Relaxed crystal structures

NdAgS2 (R-3m), relaxed in r2SCAN+rVV10:
{"group": "R-3m", "cell": {"a": 4.149, "c": 17.955}, "sites": [["Ag", "3a", 0, 0, 0], ["Nd", "3b", 0, 0, 0.5], ["S", "6c", 0, 0, 0.2513]]}

NaNdSe2 (R-3m), relaxed in r2SCAN+rVV10:
{"group": "R-3m", "cell": {"a": 4.248, "c": 20.639}, "sites": [["Na", "3a", 0, 0, 0], ["Nd", "3b", 0, 0, 0.5], ["Se", "6c", 0, 0, 0.2468]]}

NdAuS2 (R-3m), relaxed in r2SCAN+rVV10:
{"group": "R-3m", "cell": {"a": 4.265, "c": 22.103}, "sites": [["Au", "3a", 0, 0, 0], ["Nd", "3b", 0, 0, 0.5], ["S", "6c", 0, 0, 0.1029]]}

LiNdSe2 (R-3m), relaxed in r2SCAN+rVV10:
{"group": "R-3m", "cell": {"a": 4.179, "c": 19.442}, "sites": [["Li", "3a", 0, 0, 0], ["Nd", "3b", 0, 0, 0.5], ["Se", "6c", 0, 0, 0.2536]]}

LiNdS2 (R-3m), relaxed in r2SCAN+rVV10:
{"group": "R-3m", "cell": {"a": 4.043, "c": 18.518}, "sites": [["Li", "3a", 0, 0, 0], ["Nd", "3b", 0, 0, 0.5], ["S", "6c", 0, 0, 0.2528]]}
